Relaxed structures from a DFT study of an interstitial O2 molecule in amorphous Ga2O3

They can include metastable forms and reference structures, such as a clean host or a free molecule. Learned potentials proposed many of the starting structures, and made any amorphous part.

A periodic cell (Ga72O110, net moment 2 μB), relaxed in r2SCAN:
182
Lattice="12.8654 0 0 0 12.8654 0 0 0 12.8654" pbc="T T T"
Ga 8.86 3.385 0.013
O 9.276 7.345 0.004
O 2.191 9.5 0.011
O 12.742 12.025 0.064
O 7.61 4.764 0.169
Ga 10.707 6.215 0.193
O 4.978 11.202 0.155
O 6.473 7.144 0.281
Ga 5.857 4.282 0.423
Ga 6.81 11.201 0.426
O 3.393 0.955 0.528
O 12.126 9.282 0.471
O 1.767 6.258 0.613
Ga 6.994 1.351 0.764
Ga 1.917 2.034 1.004
Ga 2.191 7.997 1.023
Ga 11.295 11.188 0.992
O 2.57 3.822 1.095
Ga 7.959 6.537 1.075
O 9.748 10.075 1.1
Ga 5.281 8.166 1.193
Ga 4.314 12.437 1.361
O 8.363 2.34 1.479
O 12.786 4.105 1.482
Ga 11.421 1.433 1.729
O 10.509 12.715 1.82
O 5.827 0.554 1.987
O 0.399 1.403 1.999
O 11.01 6.221 1.983
O 3.703 7.726 2.01
Ga 1.482 5.172 2.1
O 7.586 11.464 2.139
O 5.472 4.047 2.226
O 6.027 9.49 2.172
Ga 12.233 8.925 2.319
Ga 8.46 9.877 2.485
O 8.378 5.599 2.621
O 8.347 8.057 2.604
O 1.116 8.351 2.566
O 10.68 2.827 2.691
O 12.196 10.77 2.69
O 3.757 11.506 2.833
Ga 11.616 4.59 2.864
O 2.692 2.192 3.026
Ga 3.807 3.68 2.996
O 5.884 6.686 3.056
Ga 6.786 4.901 3.349
O 3.033 5.357 3.263
Ga 9.937 6.798 3.446
Ga 8.993 2.46 3.508
Ga 9.831 12.329 3.532
Ga 6.75 12.713 3.476
O 0.346 5.402 3.604
Ga 1.073 1.696 3.697
Ga 4.133 6.886 3.673
O 11.165 8.315 3.697
O 8.462 0.647 3.78
Ga 5.291 9.87 3.797
O 7.395 3.242 3.964
O 9.394 10.592 3.955
Ga 1.98 8.873 4.121
Ga 7.316 7.397 4.173
Ga 2.734 11.893 4.243
O 1.196 0.017 4.34
O 10.579 5.174 4.274
O 3.829 8.841 4.336
Ga 12.704 11.534 4.322
O 11.327 0.087 4.439
O 6.054 11.349 4.588
O 1.511 10.522 4.671
O 5.777 0.885 4.822
O 4.518 3.591 4.801
O 12.818 2.519 4.868
O 9.079 7.535 4.978
O 6.436 8.79 4.959
Ga 10.356 9.415 5.049
Ga 6.101 2.604 5.131
O 6.963 5.723 5.071
O 9.916 2.676 5.316
Ga 0.621 6.126 5.295
O 1.698 7.606 5.403
O 4.129 6.509 5.549
Ga 11.329 1.535 5.616
O 11.82 10.51 5.641
Ga 10.554 4.425 5.931
Ga 3.662 4.782 5.945
O 3.574 12.114 5.874
O 1.771 4.699 5.955
Ga 5.436 12.36 6.08
Ga 0.728 3.283 6.408
O 12.057 6.346 6.413
Ga 7.537 4.965 6.62
O 6.788 3.254 6.662
Ga 3.236 7.743 6.668
O 9.682 9.211 6.744
O 9.302 5.409 6.827
Ga 6.415 8.846 6.764
Ga 9.286 7.312 6.885
O 11.877 3.618 6.993
O 8.821 11.98 7.128
O 1.514 1.827 7.16
Ga 2.517 11.343 7.188
O 11.586 0.73 7.303
O 2.929 9.528 7.28
Ga 12.425 10.464 7.377
O 7.523 7.588 7.5
O 5.972 10.477 7.462
O 6.227 0.118 7.583
O 4.143 4.548 7.69
O 0.808 11.823 7.655
O 4.968 8.074 7.777
O 0.187 8.812 7.832
Ga 10.11 12.753 8.048
O 2.365 6.913 8.138
Ga 12.125 7.066 8.146
Ga 5.767 3.573 8.23
Ga 7.408 11.596 8.228
O 4.626 2.062 8.325
Ga 2.872 2.369 8.325
O 6.745 5.19 8.269
O 10.364 7.591 8.493
Ga 0.291 0.794 8.552
O 10.993 10.903 8.642
O 3.64 11.686 8.614
Ga 9.785 9.366 8.651
Ga 4.364 9.845 8.695
Ga 6.117 6.836 8.764
Ga 11.617 3.769 8.873
O 9.846 3.684 8.988
Ga 1.656 8.457 9.03
O 2.088 3.855 9.079
Ga 3.122 5.485 9.169
O 12.325 5.458 9.159
O 8.161 10.013 9.212
Ga 5.956 0.906 9.279
O 6.905 2.535 9.391
O 9.607 0.815 9.531
O 12.68 2.41 9.524
O 2.053 1.095 9.555
Ga 8.742 2.512 9.697
O 4.753 6.101 9.884
O 3.006 9.227 9.946
O 7.263 12.505 9.906
O 0.282 7.694 10.041
Ga 3.17 12.594 10.119
O 12.436 12.758 10.147
O 5.283 10.234 10.317
O 9.254 6.048 10.384
O 6.682 7.671 10.36
O 8.302 5.326 10.528
Ga 6.932 9.488 10.505
Ga 11.381 11.205 10.497
Ga 1.401 2.869 10.601
O 4.674 0.66 10.682
Ga 0.37 5.925 10.745
O 2.245 5.885 10.843
O 10.428 9.236 10.908
O 0.027 10.166 10.867
Ga 8.697 0.116 11.137
O 3.157 3.231 11.42
O 8.676 2.135 11.535
O 0.349 4.203 11.503
Ga 5.335 6.889 11.516
Ga 12.133 8.543 11.471
O 2.661 11.541 11.498
Ga 3.815 9.946 11.633
O 10.177 11.925 11.68
Ga 12.471 0.672 11.81
Ga 4.251 1.883 11.976
O 12.068 6.755 12.029
O 1.063 1.756 12.16
O 7.609 9.864 12.201
Ga 1.104 10.81 12.216
O 4.46 8.342 12.33
Ga 2.838 4.94 12.356
Ga 9.336 9.177 12.411
O 4.64 5.388 12.52
O 7.502 12.789 12.602
O 5.824 2.512 12.699
Ga 12.074 3.57 12.734
O 10.403 4.414 12.682
O 11.352 1.847 12.765

A periodic cell (Ga72O110, net moment 2 μB), relaxed in HSE06:
182
Lattice="12.8654 0 0 0 12.8654 0 0 0 12.8654" pbc="T T T"
Ga 8.838 3.396 0.007
O 9.27 7.357 0.025
O 2.193 9.506 0.019
O 4.983 11.213 0.147
O 12.745 12.023 0.066
O 7.6 4.774 0.196
Ga 10.689 6.215 0.206
O 6.454 7.147 0.291
Ga 5.853 4.284 0.438
Ga 6.811 11.205 0.414
O 3.392 0.964 0.521
O 12.153 9.274 0.512
O 1.763 6.266 0.617
Ga 6.993 1.349 0.746
Ga 1.911 2.04 0.982
Ga 2.187 8.004 1.033
Ga 11.347 11.17 1.037
O 2.549 3.825 1.089
Ga 7.943 6.571 1.092
O 9.777 10.092 1.098
Ga 5.263 8.179 1.191
Ga 4.31 12.442 1.35
O 8.356 2.337 1.466
O 12.771 4.109 1.466
Ga 11.428 1.438 1.715
O 10.555 12.706 1.842
O 5.838 0.538 1.967
O 0.403 1.422 1.991
O 10.997 6.21 1.992
O 3.698 7.707 2.003
Ga 1.478 5.17 2.091
O 7.584 11.444 2.129
O 5.465 4.052 2.24
O 5.988 9.501 2.17
Ga 12.249 8.906 2.348
Ga 8.497 9.888 2.477
O 8.363 5.635 2.636
O 8.325 8.084 2.6
O 1.13 8.35 2.592
O 10.679 2.814 2.69
O 12.216 10.748 2.726
O 3.728 11.538 2.816
Ga 11.617 4.584 2.857
O 2.687 2.207 3.028
Ga 3.803 3.683 3.012
O 5.879 6.688 3.064
O 3.028 5.355 3.258
Ga 6.782 4.912 3.352
Ga 8.989 2.448 3.487
Ga 9.932 6.769 3.458
Ga 9.85 12.333 3.538
Ga 6.755 12.701 3.454
O 0.35 5.392 3.594
Ga 1.076 1.693 3.689
Ga 4.129 6.883 3.67
O 11.15 8.305 3.699
O 8.468 0.636 3.756
Ga 5.308 9.853 3.811
O 9.417 10.599 3.949
O 7.412 3.256 3.956
Ga 1.994 8.878 4.143
Ga 7.312 7.399 4.165
Ga 2.732 11.904 4.238
O 1.191 0.014 4.321
O 10.584 5.147 4.274
O 3.837 8.832 4.317
Ga 12.717 11.52 4.352
O 11.33 0.05 4.48
O 6.031 11.363 4.58
O 1.532 10.528 4.687
O 5.799 0.906 4.792
O 4.515 3.592 4.809
O 12.823 2.496 4.876
O 9.067 7.497 4.965
O 6.446 8.791 4.972
Ga 10.375 9.421 5.04
Ga 6.11 2.624 5.112
O 6.941 5.726 5.074
O 9.92 2.641 5.312
Ga 0.634 6.121 5.282
O 1.7 7.607 5.415
O 4.106 6.506 5.546
Ga 11.339 1.516 5.618
O 11.85 10.469 5.664
Ga 10.525 4.381 5.918
O 3.568 12.143 5.867
O 1.766 4.688 5.952
Ga 3.657 4.782 5.952
Ga 5.42 12.414 6.041
Ga 0.72 3.278 6.408
O 12.072 6.368 6.383
O 6.782 3.266 6.648
Ga 7.519 4.982 6.622
Ga 3.235 7.736 6.688
O 9.625 9.208 6.691
O 9.293 5.39 6.81
Ga 6.417 8.819 6.776
Ga 9.277 7.296 6.863
O 11.874 3.64 6.989
O 1.506 1.831 7.166
Ga 2.538 11.336 7.184
O 8.83 11.956 7.162
O 11.586 0.727 7.31
O 2.979 9.535 7.255
Ga 12.459 10.444 7.402
O 7.527 7.564 7.501
O 5.991 10.429 7.512
O 6.213 0.09 7.564
O 0.827 11.808 7.648
O 4.143 4.552 7.691
O 4.972 8.044 7.777
O 0.209 8.791 7.881
Ga 12.126 7.069 8.101
Ga 10.111 12.761 8.057
Ga 5.76 3.568 8.213
O 2.374 6.91 8.161
Ga 7.395 11.581 8.229
O 4.622 2.056 8.297
Ga 2.866 2.348 8.331
O 6.732 5.184 8.271
O 10.377 7.627 8.439
Ga 0.287 0.796 8.558
Ga 9.765 9.394 8.566
O 11.005 10.882 8.633
O 3.648 11.682 8.613
Ga 4.385 9.847 8.688
Ga 6.103 6.822 8.776
Ga 11.632 3.8 8.872
O 9.869 3.712 9.038
O 2.108 3.839 9.086
O 12.344 5.499 9.145
Ga 1.669 8.425 9.086
Ga 3.123 5.47 9.18
O 8.177 10.008 9.228
Ga 5.954 0.909 9.253
O 6.904 2.533 9.362
O 9.578 0.843 9.507
O 12.689 2.424 9.5
O 2.048 1.08 9.551
Ga 8.738 2.537 9.691
O 4.745 6.093 9.9
O 3.025 9.239 9.936
O 7.251 12.513 9.886
O 0.329 7.716 10.135
Ga 3.177 12.591 10.113
O 12.41 12.761 10.137
O 5.295 10.221 10.323
O 9.228 6.103 10.355
O 6.666 7.665 10.363
O 8.316 5.365 10.544
Ga 6.943 9.475 10.508
Ga 11.365 11.18 10.502
Ga 1.389 2.876 10.601
O 4.667 0.683 10.659
Ga 0.359 5.936 10.763
O 2.234 5.852 10.849
O 0.026 10.182 10.891
O 10.46 9.25 10.957
Ga 8.685 0.13 11.113
O 3.139 3.223 11.438
O 8.654 2.154 11.525
O 0.299 4.197 11.472
Ga 5.326 6.889 11.525
Ga 12.148 8.552 11.515
O 2.674 11.538 11.492
Ga 3.828 9.948 11.626
O 10.159 11.952 11.635
Ga 12.455 0.662 11.802
Ga 4.251 1.888 11.97
O 12.044 6.752 12.043
O 1.045 1.754 12.148
O 7.618 9.861 12.204
Ga 1.12 10.819 12.215
O 4.454 8.345 12.328
Ga 2.842 4.939 12.364
Ga 9.346 9.188 12.422
O 4.64 5.381 12.522
O 7.501 12.791 12.588
O 5.815 2.517 12.708
Ga 12.052 3.575 12.726
O 10.384 4.416 12.695
O 11.35 1.847 12.76

A periodic cell (Ga72O110, charge -1, net moment 1 μB), relaxed in r2SCAN:
182
Lattice="12.8654 0 0 0 12.8654 0 0 0 12.8654" pbc="T T T"
Ga 8.841 3.436 0.041
O 7.574 4.783 0.004
O 2.204 9.505 0.024
O 4.99 11.248 0.13
Ga 10.687 6.27 0.171
O 0.014 12.05 0.156
O 6.431 7.107 0.297
Ga 5.837 4.309 0.373
O 12.151 9.256 0.446
Ga 6.815 11.193 0.448
O 3.398 0.987 0.539
O 1.743 6.256 0.621
Ga 6.939 1.386 0.798
Ga 11.282 11.171 0.894
Ga 7.975 6.552 1.008
Ga 2.111 8.01 1.037
Ga 1.93 2.058 1.076
O 2.593 3.848 1.118
Ga 5.242 8.135 1.2
O 9.816 9.886 1.3
Ga 4.291 12.443 1.353
O 8.324 2.371 1.454
O 12.783 4.097 1.491
Ga 11.414 1.414 1.738
O 10.506 12.701 1.804
O 5.818 0.539 1.997
O 0.388 1.425 2.04
O 10.996 6.264 1.98
O 3.649 7.711 1.998
Ga 1.458 5.173 2.108
O 5.987 9.48 2.147
O 7.602 11.427 2.138
O 5.459 4.045 2.183
Ga 12.124 8.947 2.305
O 8.338 5.532 2.515
O 1.037 8.358 2.565
Ga 8.462 9.831 2.551
O 10.652 2.824 2.672
O 8.302 8.005 2.68
O 12.163 10.782 2.703
Ga 11.567 4.609 2.827
O 3.694 11.521 2.799
O 2.659 2.214 3.046
Ga 3.797 3.696 2.978
O 5.84 6.674 3.068
Ga 6.78 4.875 3.306
O 3.001 5.356 3.308
Ga 9.9 6.836 3.441
Ga 9.854 12.299 3.512
Ga 6.763 12.699 3.476
Ga 8.999 2.451 3.556
O 0.305 5.402 3.591
O 8.478 0.631 3.742
Ga 1.038 1.712 3.749
Ga 4.097 6.9 3.675
O 11.117 8.332 3.748
Ga 5.278 9.834 3.786
O 7.369 3.211 3.961
O 9.339 10.607 4.04
Ga 1.93 8.888 4.092
O 10.501 5.161 4.234
Ga 7.267 7.363 4.213
O 3.787 8.842 4.317
Ga 12.703 11.529 4.328
Ga 2.738 11.91 4.252
O 1.197 0.033 4.383
O 11.329 0.091 4.446
O 6.027 11.329 4.52
O 1.516 10.535 4.677
O 4.502 3.588 4.795
O 5.816 0.842 4.85
O 12.774 2.532 4.917
O 6.942 5.67 5.048
O 9.03 7.447 5.023
O 6.389 8.764 4.973
Ga 6.08 2.573 5.149
Ga 10.359 9.457 5.122
O 9.908 2.663 5.316
Ga 0.587 6.13 5.267
O 1.68 7.597 5.363
O 4.118 6.53 5.559
Ga 11.302 1.496 5.668
O 11.831 10.519 5.661
Ga 10.539 4.445 5.899
Ga 3.603 4.799 5.898
O 3.603 12.085 5.876
O 1.716 4.7 5.96
Ga 5.496 12.262 6.116
O 12.007 6.298 6.362
Ga 0.641 3.317 6.471
Ga 7.518 4.955 6.607
Ga 3.2 7.775 6.629
O 6.733 3.263 6.687
Ga 6.5 8.96 6.775
O 9.631 9.221 6.789
O 9.285 5.328 6.91
Ga 9.272 7.306 6.899
O 11.776 3.621 7.04
O 1.45 1.846 7.17
Ga 2.497 11.345 7.166
O 2.904 9.53 7.276
O 6.203 10.674 7.264
O 8.963 12.501 7.344
O 11.605 0.81 7.397
Ga 12.374 10.452 7.429
O 7.504 7.605 7.491
O 6.219 0.219 7.58
O 4.091 4.653 7.658
O 0.203 8.76 7.718
O 0.799 11.817 7.663
O 5.022 8.236 7.812
O 2.375 6.946 8.116
Ga 12.111 7.016 8.114
O 4.548 2.104 8.186
Ga 5.628 3.68 8.177
Ga 7.547 11.772 8.213
Ga 2.805 2.374 8.313
O 6.733 5.226 8.263
Ga 9.982 0.694 8.352
O 10.339 7.488 8.456
Ga 0.292 0.78 8.577
O 3.629 11.652 8.612
O 9.782 2.575 8.712
O 11.077 10.667 8.732
Ga 6.141 6.901 8.755
Ga 9.817 9.284 8.821
Ga 4.251 9.786 8.767
Ga 11.446 3.69 8.914
Ga 1.583 8.46 8.994
O 2.075 3.878 9.07
O 12.384 5.356 9.057
Ga 5.84 1.012 9.206
Ga 3.095 5.534 9.166
O 8.149 10.107 9.199
O 6.615 2.743 9.509
O 2.046 1.115 9.556
O 12.627 2.414 9.572
Ga 8.377 3.048 9.791
O 7.288 12.805 9.843
O 4.74 6.173 9.852
O 0.184 7.653 9.934
O 2.919 9.197 9.98
O 10.032 0.036 10.102
O 10.199 4.937 10.109
Ga 3.13 12.577 10.109
O 8.881 4.853 10.17
O 12.65 12.724 10.244
O 5.268 10.226 10.3
O 6.719 7.687 10.367
Ga 11.306 11.396 10.448
Ga 6.953 9.514 10.496
O 4.614 0.703 10.636
Ga 1.375 2.921 10.598
Ga 0.309 5.908 10.69
O 2.197 5.914 10.824
O 10.274 8.918 10.789
O 12.813 10.144 10.854
Ga 8.555 0.317 11.148
O 3.149 3.285 11.399
Ga 12.032 8.534 11.377
O 8.656 2.244 11.451
O 0.325 4.224 11.519
Ga 5.349 6.915 11.501
O 2.638 11.525 11.489
Ga 3.796 9.962 11.668
Ga 12.644 0.657 11.895
Ga 4.205 1.911 11.958
O 12.076 6.754 12.009
O 10.363 11.241 12.068
O 1.124 1.843 12.209
O 7.63 9.924 12.193
Ga 1.048 10.745 12.186
Ga 2.803 4.979 12.348
O 4.486 8.369 12.317
Ga 9.447 9.414 12.391
O 4.61 5.41 12.479
O 7.543 12.826 12.646
O 5.794 2.516 12.682
Ga 12.067 3.555 12.749
O 11.393 1.805 12.758
O 10.406 4.413 12.785
O 9.268 7.393 12.858

A periodic cell (Ga72O110, charge -1, net moment 1 μB), relaxed in HSE06:
182
Lattice="12.8654 0 0 0 12.8654 0 0 0 12.8654" pbc="T T T"
Ga 8.832 3.442 0.042
O 7.572 4.786 0.042
O 9.265 7.397 0.013
O 2.206 9.507 0.027
O 4.991 11.256 0.126
O 0.026 12.044 0.144
Ga 10.675 6.267 0.178
O 6.418 7.096 0.312
Ga 5.836 4.314 0.385
Ga 6.813 11.189 0.444
O 3.406 1.002 0.534
O 12.149 9.251 0.451
O 1.74 6.256 0.625
Ga 6.938 1.382 0.789
Ga 11.299 11.165 0.885
Ga 7.968 6.579 1.033
Ga 2.105 8.011 1.035
Ga 1.935 2.066 1.069
O 2.584 3.855 1.119
Ga 5.225 8.12 1.21
O 9.828 9.893 1.292
Ga 4.284 12.451 1.346
O 8.32 2.367 1.448
O 12.776 4.094 1.493
Ga 11.426 1.416 1.732
O 10.534 12.697 1.803
O 5.827 0.524 1.984
O 0.396 1.432 2.035
O 10.972 6.24 1.987
O 3.632 7.691 1.998
Ga 1.457 5.171 2.107
O 5.946 9.479 2.136
O 7.596 11.399 2.131
O 5.452 4.051 2.194
Ga 12.12 8.952 2.306
O 8.323 5.562 2.545
Ga 8.493 9.833 2.549
O 1.03 8.366 2.559
O 10.649 2.812 2.668
O 8.285 8.022 2.679
O 12.165 10.778 2.709
Ga 11.569 4.603 2.83
O 3.632 11.56 2.766
O 2.654 2.227 3.045
Ga 3.795 3.698 2.993
O 5.826 6.679 3.073
Ga 6.772 4.874 3.314
O 2.997 5.35 3.313
Ga 8.988 2.428 3.529
Ga 9.894 6.813 3.453
Ga 9.873 12.296 3.5
Ga 6.764 12.683 3.462
O 0.305 5.403 3.586
O 8.483 0.611 3.711
Ga 1.043 1.702 3.744
Ga 4.087 6.895 3.68
O 11.1 8.331 3.736
Ga 5.296 9.797 3.794
O 7.376 3.211 3.961
O 9.359 10.61 4.034
Ga 1.934 8.896 4.071
O 10.521 5.145 4.249
Ga 7.262 7.357 4.208
O 3.783 8.83 4.299
Ga 12.72 11.523 4.327
Ga 2.747 11.918 4.256
O 1.202 0.032 4.387
O 11.335 0.069 4.452
O 5.98 11.333 4.481
O 1.53 10.537 4.666
O 4.497 3.583 4.806
O 5.857 0.838 4.855
O 12.775 2.51 4.916
O 6.907 5.671 5.047
O 9.015 7.411 5.014
O 6.392 8.753 4.983
Ga 10.386 9.469 5.115
Ga 6.086 2.573 5.15
O 9.903 2.618 5.304
Ga 0.571 6.133 5.263
O 1.658 7.607 5.34
O 4.084 6.537 5.57
Ga 11.31 1.469 5.664
O 11.858 10.512 5.666
Ga 10.479 4.377 5.886
Ga 3.593 4.799 5.904
O 3.612 12.082 5.879
O 1.705 4.702 5.955
Ga 5.514 12.254 6.107
O 12.024 6.346 6.373
Ga 0.629 3.319 6.457
Ga 7.489 4.984 6.61
Ga 3.132 7.773 6.609
O 6.721 3.284 6.681
Ga 6.53 8.969 6.785
O 9.652 9.203 6.765
O 9.266 5.313 6.888
Ga 9.286 7.297 6.884
O 11.769 3.645 7.026
O 1.452 1.871 7.176
O 6.307 10.709 7.183
Ga 2.515 11.332 7.169
O 2.923 9.519 7.268
O 11.618 0.822 7.402
Ga 12.389 10.452 7.438
O 8.972 12.543 7.356
O 7.52 7.596 7.483
O 6.198 0.219 7.587
O 4.077 4.648 7.661
O 0.215 8.77 7.749
O 0.817 11.813 7.658
O 5.074 8.284 7.855
O 2.377 6.954 8.127
Ga 12.111 7.019 8.12
O 4.545 2.12 8.204
Ga 5.622 3.686 8.172
Ga 7.559 11.795 8.198
Ga 2.803 2.382 8.321
O 6.706 5.243 8.259
Ga 10.004 0.707 8.371
O 10.34 7.495 8.446
Ga 0.308 0.786 8.577
O 3.636 11.617 8.621
O 9.803 2.583 8.734
O 11.081 10.659 8.732
Ga 6.147 6.92 8.769
Ga 9.816 9.281 8.815
Ga 4.224 9.749 8.801
Ga 11.463 3.698 8.902
Ga 1.571 8.445 9.026
O 2.091 3.879 9.092
O 12.383 5.359 9.065
Ga 5.843 1.024 9.202
Ga 3.097 5.539 9.176
O 8.15 10.103 9.19
O 2.054 1.099 9.543
O 6.63 2.748 9.49
O 12.643 2.422 9.56
Ga 8.383 3.048 9.793
O 7.288 12.813 9.836
O 4.733 6.196 9.856
O 0.17 7.645 9.949
O 2.9 9.186 10.001
O 10.027 0.033 10.112
O 10.164 4.965 10.072
Ga 3.145 12.571 10.102
O 8.877 4.849 10.179
O 12.64 12.733 10.241
O 5.265 10.208 10.312
O 6.725 7.687 10.383
Ga 11.312 11.392 10.446
Ga 6.958 9.514 10.492
O 4.614 0.716 10.63
Ga 1.373 2.932 10.605
Ga 0.299 5.903 10.701
O 2.185 5.904 10.83
O 10.273 8.915 10.793
O 12.814 10.139 10.861
Ga 8.544 0.325 11.142
O 3.143 3.287 11.414
Ga 12.024 8.534 11.387
O 8.646 2.248 11.454
O 0.307 4.218 11.519
Ga 5.348 6.92 11.508
O 2.648 11.521 11.48
Ga 3.814 9.971 11.694
Ga 12.656 0.655 11.894
Ga 4.208 1.919 11.955
O 12.063 6.753 12.017
O 10.382 11.229 12.065
O 1.133 1.839 12.202
O 7.637 9.935 12.184
Ga 1.062 10.743 12.174
O 4.484 8.366 12.326
Ga 2.806 4.983 12.354
Ga 9.45 9.426 12.387
O 4.613 5.403 12.472
O 7.546 12.823 12.644
O 5.792 2.522 12.69
O 11.41 1.805 12.757
Ga 12.057 3.56 12.755
O 10.399 4.412 12.781

A periodic cell (Ga72O110, charge -2), relaxed in r2SCAN:
182
Lattice="12.8654 0 0 0 12.8654 0 0 0 12.8654" pbc="T T T"
O 9.223 7.428 0.008
O 2.18 9.554 0.05
O 4.951 11.248 0.128
O 12.86 12.063 0.12
Ga 10.663 6.347 0.253
O 6.395 7.156 0.278
Ga 5.761 4.289 0.37
O 10.301 4.496 0.396
O 12.12 9.192 0.421
Ga 6.768 11.13 0.51
O 3.406 0.999 0.553
O 1.706 6.281 0.576
Ga 6.987 1.377 0.758
Ga 7.92 6.514 0.941
Ga 11.289 11.203 0.9
Ga 1.904 2.07 1.012
Ga 2.056 8.027 1.017
O 2.546 3.852 1.072
Ga 5.188 8.127 1.209
O 9.85 9.901 1.322
O 8.305 2.44 1.425
O 12.698 4.172 1.357
Ga 4.298 12.466 1.364
Ga 11.422 1.498 1.667
O 10.538 12.756 1.785
O 5.843 0.539 1.979
O 0.391 1.477 2.005
Ga 1.392 5.152 2.03
O 11.078 6.51 2.031
O 3.584 7.733 1.998
O 5.901 9.527 2.099
O 5.423 4.062 2.191
O 7.602 11.41 2.171
Ga 12.041 8.896 2.288
O 8.295 5.596 2.498
O 0.977 8.351 2.55
Ga 8.523 9.87 2.602
O 10.674 2.82 2.701
Ga 11.507 4.653 2.716
O 8.28 8.072 2.718
O 12.158 10.765 2.679
O 3.71 11.53 2.81
O 2.663 2.23 3.034
Ga 3.766 3.716 2.991
O 5.793 6.71 3.043
Ga 6.757 4.898 3.292
O 2.956 5.369 3.266
Ga 9.002 2.496 3.527
Ga 9.876 6.9 3.473
Ga 9.88 12.377 3.495
Ga 6.771 12.717 3.472
O 0.281 5.335 3.553
O 8.478 0.673 3.715
Ga 1.037 1.742 3.722
Ga 4.045 6.906 3.655
O 11.082 8.4 3.823
Ga 5.234 9.868 3.761
O 7.369 3.247 3.955
Ga 1.888 8.899 4.051
O 9.37 10.695 4.068
O 10.466 5.181 4.168
Ga 7.222 7.386 4.2
O 1.202 0.046 4.324
O 3.743 8.859 4.305
Ga 12.703 11.549 4.296
Ga 2.739 11.924 4.252
O 11.348 0.119 4.45
O 6.016 11.348 4.504
O 1.508 10.549 4.66
O 4.494 3.601 4.798
O 5.834 0.862 4.856
O 12.801 2.54 4.925
O 6.876 5.685 5.041
O 8.959 7.428 5.036
O 6.326 8.777 4.962
Ga 6.086 2.598 5.144
Ga 0.584 6.086 5.207
Ga 10.38 9.555 5.159
O 9.923 2.706 5.305
O 1.618 7.598 5.321
O 4.073 6.548 5.541
Ga 11.314 1.54 5.671
O 11.863 10.572 5.682
Ga 10.6 4.499 5.875
Ga 3.62 4.807 5.918
O 3.614 12.091 5.875
O 1.729 4.705 5.958
Ga 5.522 12.274 6.12
O 11.99 6.235 6.312
Ga 0.665 3.31 6.49
Ga 7.537 4.966 6.578
Ga 3.118 7.778 6.581
O 6.741 3.287 6.68
Ga 6.477 8.976 6.763
O 9.64 9.229 6.788
O 9.3 5.346 6.873
Ga 9.251 7.322 6.887
O 11.792 3.596 7.049
O 1.523 1.835 7.12
O 6.262 10.708 7.212
Ga 2.525 11.327 7.161
O 2.879 9.507 7.265
O 8.979 12.484 7.335
O 11.631 0.796 7.385
Ga 12.395 10.436 7.444
O 7.496 7.637 7.487
O 6.228 0.241 7.593
O 4.155 4.684 7.659
O 0.183 8.715 7.709
O 0.83 11.791 7.674
O 5.035 8.263 7.841
O 2.366 6.933 8.093
Ga 12.079 6.982 8.077
Ga 5.703 3.709 8.216
Ga 7.559 11.771 8.208
Ga 9.996 0.687 8.337
O 4.61 2.157 8.264
Ga 2.851 2.356 8.294
O 6.802 5.253 8.271
O 10.322 7.481 8.446
Ga 0.337 0.743 8.554
O 3.671 11.6 8.599
O 9.78 2.557 8.67
O 11.088 10.644 8.731
Ga 6.158 6.914 8.759
Ga 9.814 9.274 8.837
Ga 4.217 9.733 8.806
Ga 11.47 3.623 8.962
O 2.105 3.867 9.032
O 12.315 5.357 9.039
Ga 1.559 8.416 9.006
Ga 3.113 5.526 9.143
Ga 5.916 1.044 9.235
O 8.148 10.096 9.209
O 2.107 1.062 9.491
O 12.733 2.374 9.522
O 6.735 2.765 9.518
O 4.753 6.168 9.845
Ga 8.507 3.021 9.916
O 7.296 12.749 9.856
O 0.165 7.636 9.953
O 2.877 9.178 9.993
O 10.034 0.01 10.086
Ga 3.194 12.558 10.084
O 12.655 12.704 10.222
O 5.25 10.2 10.327
O 6.714 7.687 10.383
Ga 11.302 11.389 10.446
Ga 6.949 9.513 10.511
O 4.659 0.688 10.641
Ga 1.421 2.899 10.579
Ga 0.282 5.868 10.658
O 10.77 3.952 10.751
O 9.379 4.465 10.774
O 2.189 5.929 10.77
O 10.26 8.926 10.798
O 12.79 10.13 10.854
Ga 8.566 0.204 11.186
O 3.188 3.285 11.363
Ga 12.017 8.506 11.386
O 8.582 2.084 11.542
Ga 5.316 6.918 11.503
O 2.643 11.528 11.458
O 0.449 4.217 11.554
Ga 3.799 9.985 11.715
Ga 12.643 0.687 11.849
Ga 4.204 1.892 11.951
O 11.986 6.685 11.957
O 1.223 1.744 12.123
Ga 1.045 10.773 12.143
O 10.335 11.257 12.072
O 7.618 9.914 12.214
Ga 2.746 4.981 12.305
O 4.417 8.351 12.321
Ga 9.439 9.423 12.411
Ga 11.855 3.702 12.538
O 4.556 5.426 12.49
O 11.427 1.862 12.699
O 5.781 2.504 12.685
O 7.514 12.742 12.674
Ga 8.794 3.506 12.808
O 7.473 4.813 12.837
